Relaxed structures: Pmmn TaNi3(010) on Im-3m Cr(110)

2 cells of TaNi3(010) on 3 of Cr(110), with [100] along [1-10]; the film is strained by −0.6% and −1.5% in the plane and +1.0% along its normal. The learned potential PET-MAD placed the film on the substrate, for up to three pairs of terminations. DFT then relaxed up to 6 Å on each side of the interface, with the rest of the substrate held and the rest of the film rigid, and the same atoms of each slab alone.

The interface (36 Cr, 30 Ni and 10 Ta atoms), relaxed in r2SCAN+rVV10:
76
Lattice="0 4.173 0 -8.8523 0 0 0 0 38.4" pbc="T T F"
Cr -7.377 0 7.115
Cr -4.426 0 7.115
Cr -1.475 0 7.115
Cr -5.902 2.087 7.115
Cr -2.951 2.087 7.115
Cr 0 2.087 7.115
Cr -5.902 0 9.201
Cr -2.951 0 9.201
Cr 0 0 9.201
Cr -7.377 2.087 9.201
Cr -4.426 2.087 9.201
Cr -1.475 2.087 9.201
Cr -7.377 0 11.288
Cr -4.426 0 11.288
Cr -1.475 0 11.288
Cr -5.902 2.087 11.288
Cr -2.951 2.087 11.288
Cr 0 2.087 11.288
Cr -5.902 0.001 13.37
Cr -7.377 2.084 13.373
Cr -4.427 2.087 13.372
Cr -1.476 2.083 13.37
Cr -2.951 4.172 13.373
Cr 0 4.169 13.372
Cr -4.426 0.004 15.452
Cr -5.904 2.09 15.45
Cr -2.952 2.086 15.457
Cr 0 2.077 15.452
Cr -7.378 4.168 15.457
Cr -1.478 4.164 15.45
Cr -5.889 0.008 17.503
Cr -7.369 2.08 17.548
Cr -4.446 2.098 17.524
Cr -1.463 2.071 17.503
Cr -2.943 4.172 17.549
Cr -0.02 4.154 17.523
Ni -2.964 2.137 19.427
Ni -7.391 4.113 19.426
Ni -4.456 0.199 19.562
Ni -0.029 1.878 19.561
Ta -5.855 2.268 19.927
Ta -1.429 3.982 19.926
Ni -7.082 0.915 21.505
Ni -2.656 1.16 21.505
Ni -8.399 3.127 21.46
Ni -3.973 3.121 21.459
Ni -6.263 3.061 22.595
Ni -1.837 3.187 22.595
Ta -4.836 0.986 22.667
Ta -0.41 1.089 22.667
Ni -6.991 1.037 23.949
Ni -2.565 1.037 23.949
Ni -8.397 3.144 23.936
Ni -3.97 3.103 23.936
Ni -4.679 1.038 25.193
Ni -0.253 1.038 25.193
Ta -6.165 3.123 25.193
Ta -1.738 3.123 25.193
Ni -6.989 1.037 26.463
Ni -2.563 1.037 26.463
Ni -8.405 3.122 26.455
Ni -3.978 3.122 26.455
Ni -6.279 3.123 27.739
Ni -1.853 3.123 27.739
Ta -4.808 1.036 27.755
Ta -0.382 1.036 27.755
Ni -7.03 1.035 28.942
Ni -2.604 1.035 28.942
Ni -8.395 3.122 29.029
Ni -3.969 3.122 29.029
Ta -6.138 3.121 30.21
Ta -1.712 3.121 30.21
Ni -4.736 1.035 30.326
Ni -0.31 1.035 30.326
Ni -7.039 1.034 31.29
Ni -2.612 1.034 31.29

The strained slab of Pmmn TaNi3(010) alone (30 Ni and 10 Ta atoms), relaxed in r2SCAN+rVV10:
40
Lattice="0 4.173 0 -8.8523 0 0 0 0 25.6" pbc="T T F"
Ni -7.017 1.044 6.696
Ni -2.591 1.036 6.696
Ni -4.723 1.042 7.639
Ni -0.296 1.039 7.639
Ta -6.113 3.129 7.785
Ta -1.686 3.125 7.785
Ni -7.03 1.041 9.043
Ni -2.604 1.04 9.043
Ni -8.381 3.127 8.952
Ni -3.955 3.127 8.952
Ta -4.813 1.041 10.226
Ta -0.387 1.041 10.226
Ni -6.275 3.128 10.25
Ni -1.849 3.127 10.25
Ni -6.988 1.042 11.523
Ni -2.562 1.041 11.523
Ni -8.399 3.128 11.524
Ni -3.972 3.128 11.524
Ni -4.676 1.042 12.8
Ni -0.25 1.042 12.8
Ta -6.161 3.128 12.8
Ta -1.735 3.128 12.8
Ni -6.985 1.041 14.07
Ni -2.559 1.041 14.07
Ni -8.401 3.127 14.062
Ni -3.975 3.127 14.062
Ni -6.276 3.127 15.346
Ni -1.849 3.127 15.346
Ta -4.804 1.04 15.362
Ta -0.378 1.04 15.362
Ni -7.026 1.04 16.549
Ni -2.6 1.04 16.549
Ni -8.391 3.127 16.636
Ni -3.965 3.127 16.636
Ta -6.134 3.125 17.817
Ta -1.708 3.125 17.817
Ni -4.733 1.04 17.932
Ni -0.306 1.04 17.932
Ni -7.035 1.039 18.897
Ni -2.609 1.039 18.897

The interface (36 Cr, 30 Ni and 10 Ta atoms), relaxed in r2SCAN+rVV10:
76
Lattice="0 4.173 0 -8.8523 0 0 0 0 38.4" pbc="T T F"
Cr -7.377 0 7.394
Cr -4.426 0 7.394
Cr -1.475 0 7.394
Cr -5.902 2.087 7.394
Cr -2.951 2.087 7.394
Cr 0 2.087 7.394
Cr -5.902 0 9.48
Cr -2.951 0 9.48
Cr 0 0 9.48
Cr -7.377 2.087 9.48
Cr -4.426 2.087 9.48
Cr -1.475 2.087 9.48
Cr -7.377 0 11.567
Cr -4.426 0 11.567
Cr -1.475 0 11.567
Cr -5.902 2.087 11.567
Cr -2.951 2.087 11.567
Cr 0 2.087 11.567
Cr -4.42 2.088 13.649
Cr -8.846 4.17 13.648
Cr -5.895 0.009 13.652
Cr -7.372 2.094 13.652
Cr -1.468 2.077 13.652
Cr -2.946 4.164 13.651
Cr -7.368 0.032 15.731
Cr -4.411 0.005 15.74
Cr -8.837 2.079 15.74
Cr -5.885 2.124 15.732
Cr -2.942 2.053 15.73
Cr -1.459 4.134 15.731
Cr -5.858 0.105 17.771
Cr -1.433 1.978 17.769
Cr -7.357 2.188 17.779
Cr -2.93 4.069 17.777
Cr -4.42 2.089 17.903
Cr -8.848 4.167 17.902
Ni -7.274 0.881 19.728
Ni -2.846 1.193 19.729
Ni -5.958 2.966 19.735
Ni -1.532 3.281 19.735
Ni -8.054 3.077 20.824
Ni -3.628 3.169 20.825
Ta -5.059 0.986 20.863
Ta -0.633 1.087 20.864
Ni -7.316 1.016 22.179
Ni -2.89 1.054 22.179
Ni -5.918 3.096 22.188
Ni -1.492 3.149 22.188
Ni -5.211 1.03 23.433
Ni -0.785 1.041 23.433
Ta -8.153 3.116 23.404
Ta -3.727 3.127 23.404
Ni -7.326 1.034 24.704
Ni -2.9 1.036 24.704
Ni -5.904 3.12 24.704
Ni -1.478 3.123 24.704
Ta -5.084 1.034 25.975
Ta -0.658 1.034 25.975
Ni -8.025 3.121 25.975
Ni -3.599 3.121 25.975
Ni -7.32 1.034 27.235
Ni -2.894 1.034 27.235
Ni -5.907 3.121 27.25
Ni -1.48 3.121 27.25
Ni -5.201 1.034 28.526
Ni -0.775 1.034 28.526
Ta -8.152 3.121 28.545
Ta -3.726 3.121 28.545
Ni -7.312 1.034 29.816
Ni -2.886 1.034 29.816
Ni -5.929 3.121 29.816
Ni -1.503 3.121 29.816
Ta -5.047 1.034 30.922
Ta -0.621 1.034 30.922
Ni -8.068 3.12 31.026
Ni -3.642 3.12 31.026

The strained slab of Pmmn TaNi3(010) alone (30 Ni and 10 Ta atoms), relaxed in r2SCAN+rVV10:
40
Lattice="0 4.173 0 -8.8523 0 0 0 0 25.6" pbc="T T F"
Ni -7.291 1.036 7.127
Ni -2.865 1.036 7.127
Ni -5.879 3.122 7.17
Ni -1.453 3.122 7.17
Ni -8.011 3.123 8.212
Ni -3.585 3.122 8.212
Ta -5.068 1.036 8.338
Ta -0.641 1.036 8.338
Ni -7.307 1.036 9.599
Ni -2.881 1.036 9.599
Ni -5.906 3.122 9.62
Ni -1.48 3.122 9.62
Ta -8.146 3.122 10.831
Ta -3.719 3.122 10.831
Ni -5.195 1.036 10.853
Ni -0.769 1.036 10.853
Ni -7.313 1.036 12.116
Ni -2.887 1.036 12.116
Ni -5.899 3.122 12.121
Ni -1.473 3.122 12.121
Ta -5.076 1.035 13.394
Ta -0.65 1.035 13.394
Ni -8.017 3.123 13.394
Ni -3.591 3.123 13.394
Ni -7.312 1.035 14.654
Ni -2.886 1.035 14.654
Ni -5.899 3.122 14.669
Ni -1.472 3.122 14.669
Ni -5.193 1.036 15.944
Ni -0.767 1.036 15.944
Ta -8.144 3.122 15.963
Ta -3.718 3.122 15.963
Ni -7.304 1.035 17.234
Ni -2.878 1.035 17.234
Ni -5.921 3.122 17.234
Ni -1.495 3.122 17.234
Ta -5.039 1.036 18.341
Ta -0.613 1.036 18.341
Ni -8.06 3.121 18.445
Ni -3.634 3.121 18.445

The interface (36 Cr, 30 Ni and 10 Ta atoms), relaxed in r2SCAN+rVV10:
76
Lattice="0 4.173 0 -8.8523 0 0 0 0 38.4" pbc="T T F"
Cr -7.377 0 7.237
Cr -4.426 0 7.237
Cr -1.475 0 7.237
Cr -5.902 2.087 7.237
Cr -2.951 2.087 7.237
Cr 0 2.087 7.237
Cr -5.902 0 9.324
Cr -2.951 0 9.324
Cr 0 0 9.324
Cr -7.377 2.087 9.324
Cr -4.426 2.087 9.324
Cr -1.475 2.087 9.324
Cr -7.377 0 11.41
Cr -4.426 0 11.41
Cr -1.475 0 11.41
Cr -5.902 2.087 11.41
Cr -2.951 2.087 11.41
Cr 0 2.087 11.41
Cr -7.368 2.086 13.502
Cr -4.428 2.086 13.497
Cr -1.469 2.086 13.482
Cr -8.841 4.172 13.492
Cr -5.899 4.172 13.505
Cr -2.953 4.172 13.485
Cr -2.944 2.085 15.547
Cr -1.47 4.172 15.541
Cr -8.838 2.085 15.565
Cr -5.892 2.086 15.61
Cr -7.366 4.172 15.607
Cr -4.417 4.172 15.588
Cr -4.357 2.085 17.649
Cr -1.492 2.085 17.553
Cr -2.877 4.171 17.635
Cr -0.051 4.171 17.619
Cr -7.36 2.085 17.715
Cr -5.875 4.171 17.73
Ni -0.3 2.085 19.543
Ni -5.665 2.085 19.71
Ni -2.748 2.085 19.739
Ta -7.739 4.171 19.92
Ta -4.105 4.172 19.913
Ni -1.459 4.171 20.422
Ni -7.35 2.084 21.348
Ni -5.912 4.17 21.408
Ta -1.049 2.084 22.023
Ni -3.374 4.17 22.251
Ta -4.86 2.084 22.374
Ni -8.262 4.171 22.374
Ni -7.383 2.083 23.636
Ni -2.853 2.083 23.743
Ni -5.948 4.17 23.713
Ni -1.479 4.17 23.669
Ni -5.24 2.083 24.903
Ni -0.757 2.083 24.89
Ta -8.139 4.17 24.933
Ta -3.744 4.17 24.892
Ni -7.321 2.084 26.204
Ni -2.895 2.084 26.204
Ni -5.903 4.168 26.199
Ni -1.477 4.168 26.199
Ta -5.081 2.083 27.491
Ta -0.655 2.083 27.491
Ni -8.023 4.17 27.464
Ni -3.597 4.17 27.464
Ni -7.321 2.083 28.701
Ni -2.895 2.083 28.701
Ni -5.894 4.17 28.712
Ni -1.467 4.17 28.712
Ta -8.133 4.171 29.986
Ta -3.706 4.171 29.986
Ni -5.215 2.083 30.075
Ni -0.789 2.083 30.075
Ni -7.353 2.083 31.159
Ni -2.927 2.083 31.159
Ni -5.922 4.169 31.173
Ni -1.496 4.169 31.173

The strained slab of Pmmn TaNi3(010) alone (30 Ni and 10 Ta atoms), relaxed in r2SCAN+rVV10:
40
Lattice="0 4.173 0 -8.8523 0 0 0 0 25.6" pbc="T T F"
Ni -5.149 2.085 7.108
Ni -0.723 2.085 7.108
Ta -8.189 4.171 7.268
Ta -3.763 4.172 7.268
Ni -7.281 2.085 8.35
Ni -2.855 2.085 8.35
Ni -5.907 4.172 8.376
Ni -1.481 4.172 8.375
Ta -5.056 2.085 9.604
Ta -0.63 2.085 9.604
Ni -8.002 4.172 9.652
Ni -3.576 4.172 9.652
Ni -7.293 2.086 10.921
Ni -2.867 2.086 10.921
Ni -5.883 4.172 10.935
Ni -1.457 4.172 10.935
Ni -5.173 2.085 12.191
Ni -0.747 2.085 12.191
Ta -8.123 4.172 12.204
Ta -3.696 4.172 12.204
Ni -7.298 2.087 13.475
Ni -2.871 2.087 13.475
Ni -5.88 4.17 13.47
Ni -1.454 4.17 13.47
Ni -8 0 14.735
Ni -3.573 0 14.735
Ta -5.058 2.085 14.762
Ta -0.632 2.085 14.762
Ni -7.298 2.086 15.972
Ni -2.871 2.086 15.972
Ni -5.87 4.172 15.983
Ni -1.444 4.172 15.983
Ta -8.109 0 17.257
Ta -3.683 0 17.257
Ni -5.192 2.085 17.346
Ni -0.766 2.085 17.346
Ni -7.33 2.086 18.43
Ni -2.904 2.086 18.43
Ni -5.899 4.172 18.445
Ni -1.473 4.172 18.445
